Relaxed structures from a DFT study of cleavage through a sheet of In on Si sites in the (100) plane of Si (Fd-3m); 1.69 In per nm² or 1 per 4 primitive cells of the plane, neutral cell, cut between atomic planes 1.36 Å apart

They can include metastable forms, forms that only their symmetry keeps from distorting, and reference structures, such as a clean host or a free molecule. Many lattices were held, and may come from another functional. Learned potentials proposed many of the starting structures, and made any amorphous part.

A slab (1 In and 55 Si atoms), relaxed in r2SCAN with the first 16 atoms held:
56
Lattice="7.6933 0 0 0 7.6933 0 0 0 30.2" pbc="T T F"
Si 0 0 13.05
Si 3.847 0 13.05
Si 0 3.847 13.05
Si 3.847 3.847 13.05
Si 1.923 0 14.41
Si 5.77 0 14.41
Si 1.923 3.847 14.41
Si 5.77 3.847 14.41
Si 1.923 1.923 15.77
Si 5.77 1.923 15.77
Si 1.923 5.77 15.77
Si 5.77 5.77 15.77
Si 0 1.923 17.13
Si 3.847 1.923 17.13
Si 0 5.77 17.13
Si 3.847 5.77 17.13
Si 4.485 1.923 6.127
Si 7.061 5.769 6.129
Si 6.706 1.923 6.843
Si 4.837 5.77 6.844
Si 3.955 0.104 7.574
Si 3.955 3.742 7.575
Si 7.588 3.949 7.576
Si 7.588 7.59 7.575
Si 1.925 3.847 8.825
Si 1.925 7.693 8.825
Si 5.771 0.001 9.106
Si 5.771 3.848 9.107
Si 1.897 1.923 10.232
Si 1.953 5.77 10.234
Si 5.74 1.924 10.432
Si 5.801 5.771 10.432
Si 0.017 1.923 11.689
Si 3.785 1.923 11.693
Si 0.063 5.77 11.692
Si 3.832 5.77 11.69
Si 0.021 0 18.48
Si 3.832 0 18.486
Si 0.005 3.847 18.501
Si 3.831 3.847 18.49
Si 5.777 0 19.79
Si 5.755 3.847 19.824
Si 1.922 0 19.888
Si 1.925 3.847 19.897
Si 5.763 1.917 21.163
Si 5.763 5.776 21.163
Si 1.95 1.919 21.274
Si 1.95 5.774 21.274
Si 3.879 1.756 22.628
Si 7.691 1.863 22.587
Si 7.692 5.83 22.588
Si 3.88 5.937 22.628
Si 6.845 3.847 23.226
Si 4.564 3.847 23.384
In 6.455 0 23.888
Si 3.874 0 24.255

A slab (1 In and 55 Si atoms), relaxed in r2SCAN with the first 16 atoms held:
56
Lattice="7.6933 0 0 0 7.6933 0 0 0 30.2" pbc="T T F"
Si 0 0 13.05
Si 3.847 0 13.05
Si 0 3.847 13.05
Si 3.847 3.847 13.05
Si 1.923 0 14.41
Si 5.77 0 14.41
Si 1.923 3.847 14.41
Si 5.77 3.847 14.41
Si 1.923 1.923 15.77
Si 5.77 1.923 15.77
Si 1.923 5.77 15.77
Si 5.77 5.77 15.77
Si 0 1.923 17.13
Si 3.847 1.923 17.13
Si 0 5.77 17.13
Si 3.847 5.77 17.13
Si 4.482 1.924 6.126
Si 7.063 5.771 6.122
Si 6.703 1.925 6.841
Si 4.84 5.771 6.838
Si 3.955 0.105 7.573
Si 3.956 3.744 7.574
Si 7.586 3.953 7.573
Si 7.586 7.589 7.574
Si 1.924 0 8.822
Si 1.924 3.847 8.821
Si 5.771 3.846 9.108
Si 5.771 7.691 9.108
Si 1.895 1.924 10.229
Si 1.953 5.77 10.229
Si 5.741 1.922 10.434
Si 5.8 5.768 10.436
Si 0.019 1.923 11.689
Si 3.782 1.923 11.691
Si 0.066 5.77 11.692
Si 3.828 5.77 11.69
Si 3.881 0.001 18.495
Si 7.69 0 18.502
Si 3.853 3.846 18.489
Si 7.646 3.846 18.482
Si 1.897 3.841 19.775
Si 1.948 7.689 19.82
Si 5.785 0.003 19.905
Si 5.75 3.849 19.902
Si 1.882 1.935 21.173
Si 1.881 5.747 21.167
Si 5.806 1.928 21.293
Si 5.803 5.773 21.292
Si 3.829 1.972 22.581
Si 3.825 5.732 22.58
Si 0.028 2.144 22.666
Si 0.03 5.583 22.659
Si 0.786 0.017 23.158
Si 3.061 0.006 23.57
Si 2.928 3.852 23.621
In 0.383 3.866 24.907

A slab (1 In and 55 Si atoms, net moment 1 μB), relaxed in r2SCAN with the first 16 atoms held:
56
Lattice="7.6933 0 0 0 7.6933 0 0 0 30.2" pbc="T T F"
Si 0 0 13.05
Si 3.847 0 13.05
Si 0 3.847 13.05
Si 3.847 3.847 13.05
Si 1.923 0 14.41
Si 5.77 0 14.41
Si 1.923 3.847 14.41
Si 5.77 3.847 14.41
Si 1.923 1.923 15.77
Si 5.77 1.923 15.77
Si 1.923 5.77 15.77
Si 5.77 5.77 15.77
Si 0 1.923 17.13
Si 3.847 1.923 17.13
Si 0 5.77 17.13
Si 3.847 5.77 17.13
Si 4.481 1.923 6.126
Si 7.061 5.769 6.126
Si 6.703 1.922 6.84
Si 4.838 5.769 6.84
Si 3.956 0.104 7.574
Si 3.955 3.741 7.574
Si 7.585 3.95 7.574
Si 7.586 7.588 7.574
Si 1.924 0 8.821
Si 1.924 3.846 8.821
Si 5.771 0.001 9.109
Si 5.77 3.848 9.109
Si 1.895 1.923 10.23
Si 1.952 5.77 10.229
Si 5.739 1.924 10.437
Si 5.802 5.771 10.437
Si 0.019 1.924 11.69
Si 3.78 1.923 11.693
Si 0.067 5.77 11.693
Si 3.828 5.77 11.689
Si 3.888 0.008 18.49
Si 7.685 0 18.498
Si 3.855 3.841 18.489
Si 7.645 3.841 18.483
Si 1.896 3.79 19.777
Si 1.95 7.655 19.797
Si 5.785 0.027 19.913
Si 5.749 3.866 19.902
Si 1.875 5.706 21.113
Si 1.911 1.876 21.179
Si 5.835 1.96 21.302
Si 5.773 5.795 21.282
Si 3.853 1.965 22.585
Si 3.781 5.716 22.556
Si 0.04 5.778 22.596
Si 0.051 2.285 22.696
Si 0.795 0.174 23.129
Si 3.074 0.007 23.59
Si 2.837 3.829 23.556
In 0.352 4.058 24.805

A slab (1 In and 55 Si atoms, net moment 1 μB), relaxed in r2SCAN with the first 16 atoms held:
56
Lattice="7.6933 0 0 0 7.6933 0 0 0 30.2" pbc="T T F"
Si 0 0 13.05
Si 3.847 0 13.05
Si 0 3.847 13.05
Si 3.847 3.847 13.05
Si 1.923 0 14.41
Si 5.77 0 14.41
Si 1.923 3.847 14.41
Si 5.77 3.847 14.41
Si 1.923 1.923 15.77
Si 5.77 1.923 15.77
Si 1.923 5.77 15.77
Si 5.77 5.77 15.77
Si 0 1.923 17.13
Si 3.847 1.923 17.13
Si 0 5.77 17.13
Si 3.847 5.77 17.13
Si 4.479 1.934 6.125
Si 7.058 5.774 6.126
Si 6.702 1.928 6.841
Si 4.835 5.781 6.841
Si 3.952 0.114 7.57
Si 3.955 3.751 7.577
Si 7.585 3.955 7.574
Si 7.585 7.593 7.574
Si 1.923 0.002 8.822
Si 1.922 3.849 8.824
Si 5.769 3.84 9.109
Si 5.769 7.687 9.105
Si 1.894 1.925 10.232
Si 1.952 5.772 10.232
Si 5.738 1.917 10.433
Si 5.801 5.765 10.433
Si 0.015 1.923 11.69
Si 3.782 1.923 11.693
Si 0.064 5.771 11.693
Si 3.831 5.77 11.69
Si 0.001 3.846 18.5
Si 3.821 3.847 18.486
Si 0.034 7.692 18.48
Si 3.836 7.693 18.492
Si 5.745 3.844 19.813
Si 5.793 7.687 19.786
Si 1.928 0.002 19.899
Si 1.917 3.852 19.895
Si 5.741 1.911 21.146
Si 5.746 5.771 21.157
Si 1.949 1.932 21.277
Si 1.948 5.77 21.282
Si 3.884 1.791 22.631
Si 7.677 1.896 22.576
Si 3.883 5.912 22.634
Si 7.684 5.851 22.595
Si 6.792 3.872 23.193
Si 4.504 3.853 23.577
In 6.406 0.031 23.861
Si 3.838 0.007 24.229

A periodic cell of the crystal with a sheet of the guest (InSi55), relaxed in r2SCAN with its height free:
{"group": "C2", "cell": {"a": 10.88, "b": 10.88, "c": 19.402, "beta": 98.06}, "sites": [["In", "2b", 0, 0.2415, 0.5], ["Si", "2a", 0, 0.1175, 0], ["Si", "2a", 0, 0.616, 0], ["Si", "2b", 0, 0.7413, 0.5], ["Si", "4c", 0.0352, 0.3665, 0.1427], ["Si", "4c", 0.0359, 0.4953, 0.6454], ["Si", "4c", 0.0365, 0.8676, 0.1406], ["Si", "4c", 0.0367, 0.9875, 0.6454], ["Si", "4c", 0.0677, 0.6194, 0.2817], ["Si", "4c", 0.0714, 0.116, 0.2851], ["Si", "4c", 0.0717, 0.2414, 0.7859], ["Si", "4c", 0.0725, 0.7413, 0.7909], ["Si", "4c", 0.1067, 0.8659, 0.4285], ["Si", "4c", 0.1072, 0.9925, 0.9293], ["Si", "4c", 0.1074, 0.4903, 0.9293], ["Si", "4c", 0.1134, 0.3742, 0.4214], ["Si", "4c", 0.1418, 0.2413, 0.0716], ["Si", "4c", 0.1425, 0.6167, 0.5716], ["Si", "4c", 0.1437, 0.7415, 0.0704], ["Si", "4c", 0.1524, 0.1084, 0.5785], ["Si", "4c", 0.1766, 0.8636, 0.7185], ["Si", "4c", 0.1784, 0.4916, 0.2135], ["Si", "4c", 0.1785, 0.9911, 0.2135], ["Si", "4c", 0.179, 0.3665, 0.7147], ["Si", "4c", 0.2099, 0.7409, 0.3547], ["Si", "4c", 0.2143, 0.1167, 0.8577], ["Si", "4c", 0.2158, 0.6149, 0.859], ["Si", "4c", 0.2175, 0.2418, 0.3544], ["Si", "4c", 0.2495, 0.366, 0.0009], ["Si", "4c", 0.25, 0.9914, 0.4999]]}
